Relaxed structures from a DFT study of an adlayer of atomic F on Co/Si-terminated CoSi(100)

They can include metastable forms and reference structures, such as a clean host or a free molecule. Learned potentials proposed many of the starting structures, and made any amorphous part.

A slab (Co48F21Si48), relaxed in rev-vdW-DF2 with the first 48 atoms held:
117
Lattice="12.4992 0 0 -3.1248 9.3744 0 0 0 22.5" pbc="T T F"
Co 0 2.219 6
Co 6.25 2.219 6
Co 3.125 5.344 6
Co 9.374 5.344 6
Co 0 8.469 6
Co 6.25 8.469 6
Si 0.983 0 6.055
Si 7.232 0 6.055
Si 4.107 3.125 6.055
Si 10.357 3.125 6.055
Si 0.983 6.25 6.055
Si 7.232 6.25 6.055
Si 4.687 0.58 6.874
Si 10.937 0.58 6.874
Co 2.468 1.562 6.929
Co 8.718 1.562 6.929
Si 1.562 3.704 6.874
Si 7.812 3.704 6.874
Co -0.657 4.687 6.929
Co 5.593 4.687 6.929
Si -1.562 6.829 6.874
Si 4.687 6.829 6.874
Co 2.468 7.812 6.929
Co 8.718 7.812 6.929
Co 4.687 2.468 8.21
Co 10.937 2.468 8.21
Co 1.562 5.593 8.21
Co 7.812 5.593 8.21
Co -1.562 8.718 8.21
Co 4.687 8.718 8.21
Si 0.58 1.562 8.264
Si 6.829 1.562 8.264
Si 3.704 4.687 8.264
Si 9.954 4.687 8.264
Si 0.58 7.812 8.264
Si 6.829 7.812 8.264
Co 5.344 0 9.139
Co 11.594 0 9.139
Si 3.125 0.983 9.084
Si 9.374 0.983 9.084
Co 2.219 3.125 9.139
Co 8.469 3.125 9.139
Si 0 4.107 9.084
Si 6.25 4.107 9.084
Co -0.906 6.25 9.139
Co 5.344 6.25 9.139
Si 3.125 7.232 9.084
Si 9.374 7.232 9.084
Co -0.044 2.231 10.384
Co 6.208 2.239 10.355
Co 3.146 5.379 10.424
Co 9.379 5.36 10.361
Co 0.066 8.516 10.393
Co 6.255 8.465 10.353
Si 0.972 0.003 10.548
Si 4.083 3.096 10.515
Si 10.311 3.132 10.518
Si 7.228 6.214 10.549
Si 0.984 6.265 10.482
Si 4.104 9.355 10.566
Co 8.713 1.542 11.256
Co 2.422 1.553 11.316
Si 1.501 3.683 11.313
Si 7.74 3.695 11.313
Co 5.572 4.674 11.334
Si -1.561 6.803 11.255
Co 8.755 7.746 11.309
Co 2.52 7.824 11.288
Si 10.846 0.494 11.374
Si 4.666 0.599 11.428
Co -0.668 4.612 11.364
Si 4.708 6.813 11.409
Co 6.663 1.142 12.51
Co 1.664 5.588 12.525
Co -1.279 8.659 12.548
Co 10.836 2.381 12.595
Co 5.095 8.649 12.579
Co 8.225 5.676 12.659
Si 0.56 1.74 12.816
Co 4.436 2.445 12.791
Si 3.766 4.647 12.774
Si 0.94 7.759 12.897
Si 7.113 7.7 13.037
Co -0.695 6.198 13.182
Co 8.817 9.292 13.281
Co 8.246 3.238 13.36
Co 2.089 3.289 13.433
Si 10.296 4.459 13.471
Si 9.814 7.149 13.625
Co 5.872 6.043 13.671
Si 6.122 2.647 14.214
F 4.095 5.507 14.225
F 8.874 0.304 14.302
F 1.669 8.295 14.25
F 2.636 0.16 14.429
F 0.45 1.17 14.488
Si 9.958 1.567 14.526
F 6.57 1.06 14.592
Si 7.464 4.958 14.618
F 7.64 8.285 14.577
Si 3.614 1.467 14.659
Si 1.138 5.341 14.758
F 0.549 3.862 15.092
F 10.483 4.419 15.095
F -0.128 6.29 15.235
F 9.782 7.178 15.241
F 8.776 2.479 15.262
F 2.611 2.548 15.371
F 5.913 3.236 15.714
F 4.336 7.832 15.654
F 10.759 1.205 15.849
F 4.411 0.979 15.945
F 2.176 5.657 15.914
Si 5.542 6.803 15.861
F 7.999 5.055 16.109
F 4.991 5.613 16.757
F 6.626 7.538 16.753

A slab (Co48F21Si48), relaxed in rev-vdW-DF2 with the first 48 atoms held:
117
Lattice="12.4992 0 0 -3.1248 9.3744 0 0 0 22.5" pbc="T T F"
Co 0 2.219 6
Co 6.25 2.219 6
Co 3.125 5.344 6
Co 9.374 5.344 6
Co 0 8.469 6
Co 6.25 8.469 6
Si 0.983 0 6.055
Si 7.232 0 6.055
Si 4.107 3.125 6.055
Si 10.357 3.125 6.055
Si 0.983 6.25 6.055
Si 7.232 6.25 6.055
Si 4.687 0.58 6.874
Si 10.937 0.58 6.874
Co 2.468 1.562 6.929
Co 8.718 1.562 6.929
Si 1.562 3.704 6.874
Si 7.812 3.704 6.874
Co -0.657 4.687 6.929
Co 5.593 4.687 6.929
Si -1.562 6.829 6.874
Si 4.687 6.829 6.874
Co 2.468 7.812 6.929
Co 8.718 7.812 6.929
Co 4.687 2.468 8.21
Co 10.937 2.468 8.21
Co 1.562 5.593 8.21
Co 7.812 5.593 8.21
Co -1.562 8.718 8.21
Co 4.687 8.718 8.21
Si 0.58 1.562 8.264
Si 6.829 1.562 8.264
Si 3.704 4.687 8.264
Si 9.954 4.687 8.264
Si 0.58 7.812 8.264
Si 6.829 7.812 8.264
Co 5.344 0 9.139
Co 11.594 0 9.139
Si 3.125 0.983 9.084
Si 9.374 0.983 9.084
Co 2.219 3.125 9.139
Co 8.469 3.125 9.139
Si 0 4.107 9.084
Si 6.25 4.107 9.084
Co -0.906 6.25 9.139
Co 5.344 6.25 9.139
Si 3.125 7.232 9.084
Si 9.374 7.232 9.084
Co -0.006 8.484 10.348
Si 7.205 0.051 10.431
Co -0.048 2.185 10.422
Co 6.227 2.226 10.436
Co 3.179 5.335 10.397
Co 9.368 5.367 10.412
Co 6.197 8.541 10.352
Si -2.166 9.357 10.524
Si 4.085 3.131 10.627
Si 10.374 3.075 10.64
Si 1.019 6.207 10.558
Si 7.149 6.348 10.587
Si 4.64 0.617 11.232
Co 2.467 1.544 11.218
Si -1.535 6.961 11.168
Si 1.545 3.586 11.306
Co 5.578 4.725 11.338
Co -0.638 4.76 11.277
Co 2.423 7.77 11.297
Co 8.858 7.761 11.306
Co 8.732 1.594 11.362
Si 7.79 3.726 11.378
Si 4.626 6.85 11.48
Si 10.844 0.571 11.568
Co 7.908 5.662 12.538
Co 6.67 7.859 12.548
Co 4.363 8.985 12.511
Co 9.776 3.948 12.594
Co 1.65 5.277 12.612
Co 0.181 7.22 12.604
Co 0.373 0.461 12.654
Co -0.259 2.953 12.933
Co 3.326 3.211 12.985
Co 3.225 0.411 13.06
Co 5.455 1.457 13.187
Co 10.129 6.308 13.171
Si 7.625 1.762 13.329
Si 5.487 3.697 13.327
Si 2.098 8.527 13.395
Si -0.429 5.148 13.626
Si 8.557 7.924 13.679
Si 1.628 1.982 13.827
Si -1.368 8.253 13.903
F 4.538 6.615 14.201
F 2.283 5.641 14.448
F 6.184 4.436 14.563
Si 5.769 7.601 14.559
F 8.196 2.442 14.66
Si 11.365 2.561 14.926
F 2.413 8.009 14.883
F 10.424 1.275 14.988
F 5.036 8.986 14.979
Si 3.125 4.33 15.071
F -0.139 5.237 15.226
Si 9.658 5.495 15.22
F 8.546 8.298 15.258
F 1.682 1.472 15.353
Si 5.125 1.33 15.452
F 10.148 3.784 15.487
F -1.219 8.251 15.488
F 8.155 5.233 15.634
F 6.325 7.071 15.938
F 4.015 0.321 15.989
F 4.104 5.107 16.049
F 4.569 2.717 16.072
F 2.026 3.787 16.083
F 6.434 1.065 16.309
F -0.408 2.583 16.328
F 10.291 6.088 16.539

A slab (Co48F21Si48), relaxed in rev-vdW-DF2 with the first 48 atoms held:
117
Lattice="12.4992 0 0 -3.1248 9.3744 0 0 0 22.5" pbc="T T F"
Co 0 2.219 6
Co 6.25 2.219 6
Co 3.125 5.344 6
Co 9.374 5.344 6
Co 0 8.469 6
Co 6.25 8.469 6
Si 0.983 0 6.055
Si 7.232 0 6.055
Si 4.107 3.125 6.055
Si 10.357 3.125 6.055
Si 0.983 6.25 6.055
Si 7.232 6.25 6.055
Si 4.687 0.58 6.874
Si 10.937 0.58 6.874
Co 2.468 1.562 6.929
Co 8.718 1.562 6.929
Si 1.562 3.704 6.874
Si 7.812 3.704 6.874
Co -0.657 4.687 6.929
Co 5.593 4.687 6.929
Si -1.562 6.829 6.874
Si 4.687 6.829 6.874
Co 2.468 7.812 6.929
Co 8.718 7.812 6.929
Co 4.687 2.468 8.21
Co 10.937 2.468 8.21
Co 1.562 5.593 8.21
Co 7.812 5.593 8.21
Co -1.562 8.718 8.21
Co 4.687 8.718 8.21
Si 0.58 1.562 8.264
Si 6.829 1.562 8.264
Si 3.704 4.687 8.264
Si 9.954 4.687 8.264
Si 0.58 7.812 8.264
Si 6.829 7.812 8.264
Co 5.344 0 9.139
Co 11.594 0 9.139
Si 3.125 0.983 9.084
Si 9.374 0.983 9.084
Co 2.219 3.125 9.139
Co 8.469 3.125 9.139
Si 0 4.107 9.084
Si 6.25 4.107 9.084
Co -0.906 6.25 9.139
Co 5.344 6.25 9.139
Si 3.125 7.232 9.084
Si 9.374 7.232 9.084
Si 0.985 0.015 10.426
Co 0.013 2.244 10.424
Co 6.27 2.248 10.376
Co 3.189 5.366 10.365
Co 9.392 5.384 10.41
Co 0.003 8.443 10.445
Co 6.218 8.452 10.388
Si 4.114 3.137 10.457
Si 10.339 3.147 10.475
Si 1.02 6.2 10.47
Si 4.085 9.355 10.502
Si 7.242 6.205 10.588
Si 10.851 0.548 11.265
Si 4.62 0.562 11.315
Co 2.449 1.58 11.311
Co 8.659 1.574 11.283
Co -0.614 4.666 11.285
Co 5.631 4.684 11.291
Co 2.459 7.769 11.311
Si 1.593 3.681 11.361
Si -1.514 6.765 11.39
Co 8.738 7.781 11.352
Si 7.739 3.727 11.462
Si 4.617 6.757 11.459
Co 10.885 2.347 12.494
Co 4.826 2.476 12.493
Co 1.832 5.518 12.517
Co -1.639 8.756 12.467
Si 6.831 7.968 12.628
Co 4.667 8.663 12.616
Si 0.568 1.517 12.718
Si 0.676 7.66 12.73
Si 6.937 1.5 12.816
Si 10.177 4.544 12.808
Co 8.262 5.701 12.804
Si 4.012 4.592 12.915
Co 11.48 0.073 13.392
Co 5.291 0.172 13.391
Co 5.659 6.392 13.449
Co 2.457 3.156 13.503
Co 8.516 3.189 13.485
Co -0.254 5.839 13.529
Si 9.587 7.319 13.701
F 0.111 8.775 13.928
F 0.656 2.585 14.076
F 10.985 4.426 14.309
F 7.736 1.531 14.36
F 4.665 4.909 14.468
F 2.899 6.643 14.542
Si 4.481 1.942 14.586
Si 3.894 7.934 14.656
F -1.67 6.908 14.753
Si 7.828 5.389 14.957
F 8.768 8.116 14.955
F 2.96 1.71 15.149
Si 10.685 1.184 15.248
F 7.307 3.864 15.213
F 2.697 8.949 15.271
F 9.819 2.549 15.403
F 2.117 4.355 15.421
Si 0.833 5.391 15.517
F 6.617 6.3 15.526
F 5.221 2.41 15.906
F 9.742 0.116 15.968
F 4.639 7.742 16.045
F 8.952 5.53 16.076
F 11.931 1.407 16.217
F -0.156 4.543 16.436
F 1.242 6.613 16.453

A slab (Co48F21Si48), relaxed in rev-vdW-DF2 with the first 48 atoms held:
117
Lattice="12.4992 0 0 -3.1248 9.3744 0 0 0 22.5" pbc="T T F"
Co 0 2.219 6
Co 6.25 2.219 6
Co 3.125 5.344 6
Co 9.374 5.344 6
Co 0 8.469 6
Co 6.25 8.469 6
Si 0.983 0 6.055
Si 7.232 0 6.055
Si 4.107 3.125 6.055
Si 10.357 3.125 6.055
Si 0.983 6.25 6.055
Si 7.232 6.25 6.055
Si 4.687 0.58 6.874
Si 10.937 0.58 6.874
Co 2.468 1.562 6.929
Co 8.718 1.562 6.929
Si 1.562 3.704 6.874
Si 7.812 3.704 6.874
Co -0.657 4.687 6.929
Co 5.593 4.687 6.929
Si -1.562 6.829 6.874
Si 4.687 6.829 6.874
Co 2.468 7.812 6.929
Co 8.718 7.812 6.929
Co 4.687 2.468 8.21
Co 10.937 2.468 8.21
Co 1.562 5.593 8.21
Co 7.812 5.593 8.21
Co -1.562 8.718 8.21
Co 4.687 8.718 8.21
Si 0.58 1.562 8.264
Si 6.829 1.562 8.264
Si 3.704 4.687 8.264
Si 9.954 4.687 8.264
Si 0.58 7.812 8.264
Si 6.829 7.812 8.264
Co 5.344 0 9.139
Co 11.594 0 9.139
Si 3.125 0.983 9.084
Si 9.374 0.983 9.084
Co 2.219 3.125 9.139
Co 8.469 3.125 9.139
Si 0 4.107 9.084
Si 6.25 4.107 9.084
Co -0.906 6.25 9.139
Co 5.344 6.25 9.139
Si 3.125 7.232 9.084
Si 9.374 7.232 9.084
Co 0.014 2.247 10.397
Co 3.146 5.381 10.378
Co 9.417 5.351 10.379
Co 0.012 8.483 10.364
Co 6.214 8.454 10.413
Si 0.963 0.014 10.529
Co 6.239 2.259 10.459
Si 10.35 3.113 10.523
Si 7.239 6.224 10.527
Si 0.99 6.282 10.454
Si 4.084 3.186 10.572
Si 4.061 9.372 10.612
Si 1.613 3.76 11.224
Si 10.837 0.536 11.277
Si 4.597 0.595 11.268
Co 2.443 1.564 11.265
Co 8.641 1.567 11.312
Si 7.891 3.762 11.34
Co -0.597 4.661 11.308
Si -1.524 6.761 11.296
Co 2.448 7.779 11.338
Co 8.764 7.76 11.284
Co 5.661 4.668 11.385
Si 4.669 6.661 11.46
Co 1.561 5.588 12.506
Co -1.474 8.537 12.513
Co 10.94 2.304 12.56
Co 8.149 5.658 12.648
Co 4.749 8.468 12.639
Co 4.583 2.381 12.684
Si 0.659 2.005 12.783
Si 10.248 4.665 12.845
Si 7.028 7.883 12.764
Si 6.786 2.179 12.932
Si 0.712 8.039 12.903
Co 11.715 0.047 13.244
Co 5.634 0.071 13.162
Co 2.276 3.412 13.281
Co -0.564 6.121 13.448
Co 8.612 3.258 13.496
Co 5.828 6.154 13.641
Si 4.868 4.227 13.714
Si 9.682 7.11 13.786
F 1.057 0.796 13.965
F 2.797 6.198 14.046
F 8.801 0.145 14.304
F 6.711 1.226 14.377
Si 3.625 7.588 14.418
Si 10.045 1.241 14.542
F 10.194 4.204 14.506
F 0.649 7.361 14.491
F 6.92 7.555 14.505
Si 0.633 4.404 14.574
Si 7.385 4.801 14.737
Si 3.885 1.667 14.774
F 9.14 8.235 14.884
F -1.809 6.505 15.02
F 3.256 0.218 15.052
F 2.538 2.533 15.206
F 4.158 4.39 15.167
F 8.97 2.286 15.283
F -0.176 3.201 15.289
F 4.748 6.844 15.364
F 2.835 8.313 15.606
F 6.632 3.752 15.72
F 8.184 5.645 15.847
F 10.767 0.784 15.892
F 1.244 5.123 15.868
F 4.823 1.867 16.037

A slab (Co48F21Si48), relaxed in rev-vdW-DF2 with the first 48 atoms held:
117
Lattice="12.4992 0 0 -3.1248 9.3744 0 0 0 22.5" pbc="T T F"
Co 0 2.219 6
Co 6.25 2.219 6
Co 3.125 5.344 6
Co 9.374 5.344 6
Co 0 8.469 6
Co 6.25 8.469 6
Si 0.983 0 6.055
Si 7.232 0 6.055
Si 4.107 3.125 6.055
Si 10.357 3.125 6.055
Si 0.983 6.25 6.055
Si 7.232 6.25 6.055
Si 4.687 0.58 6.874
Si 10.937 0.58 6.874
Co 2.468 1.562 6.929
Co 8.718 1.562 6.929
Si 1.562 3.704 6.874
Si 7.812 3.704 6.874
Co -0.657 4.687 6.929
Co 5.593 4.687 6.929
Si -1.562 6.829 6.874
Si 4.687 6.829 6.874
Co 2.468 7.812 6.929
Co 8.718 7.812 6.929
Co 4.687 2.468 8.21
Co 10.937 2.468 8.21
Co 1.562 5.593 8.21
Co 7.812 5.593 8.21
Co -1.562 8.718 8.21
Co 4.687 8.718 8.21
Si 0.58 1.562 8.264
Si 6.829 1.562 8.264
Si 3.704 4.687 8.264
Si 9.954 4.687 8.264
Si 0.58 7.812 8.264
Si 6.829 7.812 8.264
Co 5.344 0 9.139
Co 11.594 0 9.139
Si 3.125 0.983 9.084
Si 9.374 0.983 9.084
Co 2.219 3.125 9.139
Co 8.469 3.125 9.139
Si 0 4.107 9.084
Si 6.25 4.107 9.084
Co -0.906 6.25 9.139
Co 5.344 6.25 9.139
Si 3.125 7.232 9.084
Si 9.374 7.232 9.084
Si 0.984 0.009 10.423
Si 7.221 0.002 10.443
Co 0.006 2.248 10.422
Co 6.265 2.25 10.382
Co 3.177 5.357 10.37
Co 9.402 5.394 10.418
Co 0.015 8.44 10.447
Co 6.247 8.451 10.372
Si 4.118 3.109 10.507
Si 10.338 3.158 10.475
Si 1.013 6.217 10.495
Si 7.249 6.2 10.583
Si 4.635 0.543 11.34
Si 10.844 0.554 11.272
Co 2.455 1.55 11.286
Co 8.666 1.591 11.258
Si 1.589 3.67 11.344
Co -0.621 4.675 11.293
Co 5.628 4.671 11.305
Co 2.469 7.767 11.316
Si 4.629 6.742 11.425
Si -1.489 6.782 11.402
Co 8.742 7.796 11.35
Si 7.742 3.734 11.464
Co 10.875 2.358 12.498
Co 1.786 5.487 12.531
Co 4.732 8.714 12.467
Co -1.665 8.772 12.475
Co 4.831 2.392 12.594
Si 6.855 7.937 12.632
Si 0.548 1.539 12.706
Si 6.967 1.503 12.801
Si 10.176 4.56 12.822
Co 8.236 5.72 12.806
Si 3.962 4.59 12.894
Si 0.742 7.701 12.89
Co 5.43 0.002 13.378
Co 11.462 0.1 13.404
Co 2.482 3.05 13.402
Co 8.505 3.233 13.502
Co 5.538 6.481 13.48
Co -0.226 5.853 13.567
Si 9.567 7.33 13.696
F -0.149 8.82 13.888
F 0.686 2.638 14.047
F 11.022 4.409 14.305
F 7.73 1.572 14.351
F 4.586 4.936 14.438
Si 3.844 7.886 14.367
Si 4.535 1.92 14.792
F 2.859 6.674 14.804
F -1.725 6.875 14.758
F 8.757 8.148 14.947
Si 7.721 5.479 14.958
F 2.927 1.933 15.153
F 7.296 3.922 15.193
Si 10.694 1.222 15.271
F 4.931 0.412 15.367
F 9.79 2.562 15.422
F 6.464 6.349 15.529
Si 0.652 5.629 15.704
F 1.872 4.592 15.844
F 4.235 8.496 15.787
F 9.827 0.128 16.04
F 5.138 2.815 15.952
F 8.811 5.663 16.102
F 11.966 1.517 16.187
F 0.959 6.999 16.459
F -0.493 4.96 16.59

A slab (Co48F21Si48), relaxed in rev-vdW-DF2 with the first 48 atoms held:
117
Lattice="12.4992 0 0 -3.1248 9.3744 0 0 0 22.5" pbc="T T F"
Co 0 2.219 6
Co 6.25 2.219 6
Co 3.125 5.344 6
Co 9.374 5.344 6
Co 0 8.469 6
Co 6.25 8.469 6
Si 0.983 0 6.055
Si 7.232 0 6.055
Si 4.107 3.125 6.055
Si 10.357 3.125 6.055
Si 0.983 6.25 6.055
Si 7.232 6.25 6.055
Si 4.687 0.58 6.874
Si 10.937 0.58 6.874
Co 2.468 1.562 6.929
Co 8.718 1.562 6.929
Si 1.562 3.704 6.874
Si 7.812 3.704 6.874
Co -0.657 4.687 6.929
Co 5.593 4.687 6.929
Si -1.562 6.829 6.874
Si 4.687 6.829 6.874
Co 2.468 7.812 6.929
Co 8.718 7.812 6.929
Co 4.687 2.468 8.21
Co 10.937 2.468 8.21
Co 1.562 5.593 8.21
Co 7.812 5.593 8.21
Co -1.562 8.718 8.21
Co 4.687 8.718 8.21
Si 0.58 1.562 8.264
Si 6.829 1.562 8.264
Si 3.704 4.687 8.264
Si 9.954 4.687 8.264
Si 0.58 7.812 8.264
Si 6.829 7.812 8.264
Co 5.344 0 9.139
Co 11.594 0 9.139
Si 3.125 0.983 9.084
Si 9.374 0.983 9.084
Co 2.219 3.125 9.139
Co 8.469 3.125 9.139
Si 0 4.107 9.084
Si 6.25 4.107 9.084
Co -0.906 6.25 9.139
Co 5.344 6.25 9.139
Si 3.125 7.232 9.084
Si 9.374 7.232 9.084
Co 0.035 8.499 10.346
Co 6.176 8.494 10.343
Si 7.188 0.018 10.441
Co 0.023 2.231 10.398
Co 6.258 2.267 10.444
Co 9.369 5.324 10.406
Co 3.163 5.374 10.389
Si 0.986 6.268 10.481
Si -2.144 9.361 10.49
Si 10.353 3.109 10.627
Si 4.071 3.177 10.574
Si 7.195 6.29 10.636
Si 1.549 3.756 11.236
Si 4.606 0.635 11.342
Co 2.463 1.574 11.258
Si 7.81 3.739 11.262
Co 5.538 4.762 11.315
Co 2.457 7.809 11.267
Si 10.935 0.308 11.357
Co 8.753 1.52 11.363
Co -0.599 4.662 11.398
Si -1.563 6.74 11.365
Co 8.839 7.712 11.428
Si 4.622 6.847 11.451
Co -1.305 8.671 12.438
Co 1.626 5.589 12.532
Co 11.165 2.083 12.586
Co 6.602 7.595 12.6
Co 4.567 8.845 12.562
Si 6.842 1.616 12.687
Co 4.713 2.591 12.707
Co 7.697 5.384 12.78
Si 0.787 7.899 12.799
Co 9.314 3.458 12.94
Si 0.876 1.866 12.967
Co 2.531 3.348 13.174
Co 5.294 0.182 13.373
Co -0.575 6.255 13.384
Si 5.77 4.475 13.498
Si 9.374 0.614 13.556
Si -1.207 4.04 13.569
Si 8.751 7.063 13.654
Co 8.327 9.354 13.755
F 1.109 0.441 14.001
F 7.259 2.36 14.099
F 3.186 6.456 14.171
F -2.184 7.013 14.321
Si 3.945 7.893 14.433
F 0.452 7.534 14.515
Si 8.557 4.542 14.74
Si 4.377 1.998 14.886
F -0.502 4.607 14.948
F 5.234 5.036 14.897
F 8.869 0.954 15.081
F 8.229 7.744 15.108
Si 2.023 3.908 15.266
F 2.771 8.709 15.259
F 3.323 0.882 15.36
F 4.992 7.583 15.588
F 7.505 4.021 15.828
F 9.566 5.221 15.792
F 3.541 3.309 15.918
Si 11.206 0.803 15.957
F 5.543 1.977 15.968
F 1.093 2.898 16.074
F 1.934 5.272 16.072
F 10.894 2.35 16.186
F 0.177 0.497 16.492
F 7.153 9.347 16.937

A slab (Co48F21Si48), relaxed in rev-vdW-DF2 with the first 48 atoms held:
117
Lattice="12.4992 0 0 -3.1248 9.3744 0 0 0 22.5" pbc="T T F"
Co 0 2.219 6
Co 6.25 2.219 6
Co 3.125 5.344 6
Co 9.374 5.344 6
Co 0 8.469 6
Co 6.25 8.469 6
Si 0.983 0 6.055
Si 7.232 0 6.055
Si 4.107 3.125 6.055
Si 10.357 3.125 6.055
Si 0.983 6.25 6.055
Si 7.232 6.25 6.055
Si 4.687 0.58 6.874
Si 10.937 0.58 6.874
Co 2.468 1.562 6.929
Co 8.718 1.562 6.929
Si 1.562 3.704 6.874
Si 7.812 3.704 6.874
Co -0.657 4.687 6.929
Co 5.593 4.687 6.929
Si -1.562 6.829 6.874
Si 4.687 6.829 6.874
Co 2.468 7.812 6.929
Co 8.718 7.812 6.929
Co 4.687 2.468 8.21
Co 10.937 2.468 8.21
Co 1.562 5.593 8.21
Co 7.812 5.593 8.21
Co -1.562 8.718 8.21
Co 4.687 8.718 8.21
Si 0.58 1.562 8.264
Si 6.829 1.562 8.264
Si 3.704 4.687 8.264
Si 9.954 4.687 8.264
Si 0.58 7.812 8.264
Si 6.829 7.812 8.264
Co 5.344 0 9.139
Co 11.594 0 9.139
Si 3.125 0.983 9.084
Si 9.374 0.983 9.084
Co 2.219 3.125 9.139
Co 8.469 3.125 9.139
Si 0 4.107 9.084
Si 6.25 4.107 9.084
Co -0.906 6.25 9.139
Co 5.344 6.25 9.139
Si 3.125 7.232 9.084
Si 9.374 7.232 9.084
Co 0.067 2.241 10.356
Co 6.274 2.278 10.402
Co 9.337 5.338 10.378
Co 3.133 5.385 10.362
Si 7.179 6.313 10.399
Co 0.051 8.47 10.421
Co 6.228 8.492 10.438
Si 7.213 0.015 10.48
Si 4.098 3.161 10.511
Si 0.998 6.18 10.531
Si -2.116 9.366 10.489
Si 10.371 3.109 10.627
Si 10.91 0.546 11.276
Co 2.501 1.592 11.287
Co 8.723 1.594 11.267
Si 7.825 3.726 11.316
Co 5.543 4.747 11.285
Co 8.722 7.735 11.293
Co 2.48 7.813 11.301
Si 4.682 0.606 11.355
Co -0.58 4.58 11.406
Si -1.616 6.623 11.375
Si 1.557 3.704 11.466
Si 4.557 6.814 11.546
Co 7.675 5.628 12.385
Co -1.518 8.511 12.473
Co 11.434 2.23 12.586
Co 4.864 2.514 12.58
Co 4.7 8.864 12.604
Co 1.961 5.657 12.692
Si 0.735 7.76 12.706
Si 0.982 1.348 12.943
Si 7.072 1.734 12.852
Si 4.16 4.671 13.09
Si 6.742 8.276 13.074
Co 8.785 9.12 13.284
Co 5.531 0.241 13.448
Co -0.67 6.222 13.416
Co 2.42 3.313 13.523
Si 10.803 4.08 13.536
Co 9.541 6.657 13.456
F 6.749 6.721 13.785
Co 8.742 4.428 13.879
F 0.611 8.821 14.047
F 7.769 2.66 14.109
F 1.824 1.625 14.39
F 4.846 5.231 14.436
Si 11.179 1.343 14.644
Si 4.92 2.058 14.79
F -0.751 4.591 14.813
Si 4.464 8.704 14.865
Si 1.859 5.66 14.986
F 2.871 8.213 14.968
Si 9.552 8.198 15.133
F 9.747 1.158 15.322
F 1.688 4.032 15.318
F 5.801 3.009 15.711
F 0.635 6.448 15.678
F 7.392 0.62 15.8
F 3.868 1.493 15.844
F 5.303 7.708 15.772
F -0.441 1.881 15.869
F -1.587 8.588 15.859
F 3.031 5.945 16.021
Si 8.97 4.851 16.064
F 8.474 8.08 16.309
F 7.545 5.348 16.565
F 10.056 5.906 16.599
F 9.319 3.498 16.83

A slab (Co48F24Si48), relaxed in rev-vdW-DF2 with the first 48 atoms held:
120
Lattice="12.4992 0 0 -3.1248 9.3744 0 0 0 22.5" pbc="T T F"
Co 0 2.219 6
Co 6.25 2.219 6
Co 3.125 5.344 6
Co 9.374 5.344 6
Co 0 8.469 6
Co 6.25 8.469 6
Si 0.983 0 6.055
Si 7.232 0 6.055
Si 4.107 3.125 6.055
Si 10.357 3.125 6.055
Si 0.983 6.25 6.055
Si 7.232 6.25 6.055
Si 4.687 0.58 6.874
Si 10.937 0.58 6.874
Co 2.468 1.562 6.929
Co 8.718 1.562 6.929
Si 1.562 3.704 6.874
Si 7.812 3.704 6.874
Co -0.657 4.687 6.929
Co 5.593 4.687 6.929
Si -1.562 6.829 6.874
Si 4.687 6.829 6.874
Co 2.468 7.812 6.929
Co 8.718 7.812 6.929
Co 4.687 2.468 8.21
Co 10.937 2.468 8.21
Co 1.562 5.593 8.21
Co 7.812 5.593 8.21
Co -1.562 8.718 8.21
Co 4.687 8.718 8.21
Si 0.58 1.562 8.264
Si 6.829 1.562 8.264
Si 3.704 4.687 8.264
Si 9.954 4.687 8.264
Si 0.58 7.812 8.264
Si 6.829 7.812 8.264
Co 5.344 0 9.139
Co 11.594 0 9.139
Si 3.125 0.983 9.084
Si 9.374 0.983 9.084
Co 2.219 3.125 9.139
Co 8.469 3.125 9.139
Si 0 4.107 9.084
Si 6.25 4.107 9.084
Co -0.906 6.25 9.139
Co 5.344 6.25 9.139
Si 3.125 7.232 9.084
Si 9.374 7.232 9.084
Co 0.01 8.485 10.343
Co -0.009 2.23 10.368
Co 6.286 2.255 10.397
Co 3.123 5.349 10.383
Co 9.399 5.387 10.38
Co 6.235 8.514 10.401
Si 0.966 0.001 10.534
Si 10.338 3.136 10.523
Si 7.218 6.267 10.473
Si 7.128 0.045 10.594
Si 4.126 3.044 10.554
Si 0.954 6.286 10.555
Co 2.489 1.541 11.283
Co 8.75 1.566 11.29
Si 7.783 3.725 11.327
Co 5.602 4.633 11.255
Co -0.668 4.668 11.269
Si 4.655 6.785 11.34
Si -1.592 6.864 11.286
Co 2.473 7.767 11.342
Co 8.72 7.823 11.314
Si 10.91 0.559 11.376
Si 1.477 3.626 11.361
Si 4.22 0.143 12.037
Co 1.651 5.515 12.529
Co 7.904 5.622 12.485
Co 4.761 8.623 12.523
Co -1.204 8.657 12.504
Co 4.821 2.222 12.571
Co 11.03 2.427 12.558
Si 7 1.777 12.821
Si 3.862 4.863 12.813
Si 10.121 4.955 12.825
Si 6.934 7.812 12.769
Si 1.012 1.417 12.972
Co 8.717 3.124 13.327
Co 2.429 3.164 13.342
Co 5.598 6.146 13.32
Co -0.582 6.281 13.267
Co 11.803 0.239 13.478
Co 2.411 9.197 13.787
Si 1.138 7.439 13.937
F 7.499 0.701 14.129
F 4.336 3.7 14.108
F -0.345 3.253 14.206
F 7.153 8.564 14.277
F 1.954 1.551 14.409
F 9.975 4.203 14.425
Si 0.228 4.75 14.705
F -2.296 8.634 14.723
F 6.516 4.974 14.918
F 8.983 6.527 14.851
Si -1.955 7.01 14.886
F 1.767 4.178 15.003
Si 7.476 3.654 15.167
F 3.63 8.078 15.222
Si 4.736 6.868 15.275
F 1.449 6.866 15.454
Si 11.435 1.084 15.629
Si 4.48 0.529 15.743
F 10.003 1.81 15.703
F 6.49 2.571 15.791
F 3.972 2.023 15.958
F 0.023 9.045 16.024
F 3.967 5.706 16.052
F -0.298 4.77 16.198
F 5.806 7.428 16.31
F 0.005 1.98 16.388
F 8.354 4.121 16.402
F -1.613 6.937 16.427
F 8.196 9.164 16.546
F 5.457 0.217 16.959
